Relaxed surfaces of GaZnSbTe (Pmn21)

Miller indices refer to the conventional cell with roughly a = 4.3 Å, b = 8.6 Å, c = 6.1 Å. A slab's termination, or an adsorbate's site, needn't be the most stable one. Unless it was free, the lattice is the bulk crystal's, which may come from another functional.

A (010) slab (4 Ga, 4 Sb, 4 Te and 4 Zn atoms), relaxed in r2SCAN+rVV10:
16
Lattice="4.302 0 0 0 6.1003 0 0 0 29.4187" pbc="T T F"
Te 0 1.407 6.979
Zn 2.151 2.705 7.67
Ga 0 0.106 9.312
Sb 2.151 4.689 9.302
Ga 2.151 3.131 11.426
Sb 0 1.612 11.481
Zn 0 0.04 13.554
Te 2.151 4.59 13.665
Te 0 1.54 15.754
Zn 2.151 3.09 15.864
Sb 2.151 4.662 17.938
Ga 0 0.081 17.993
Sb 0 1.639 20.117
Ga 2.151 3.156 20.107
Zn 0 5.755 21.749
Te 2.151 4.457 22.44
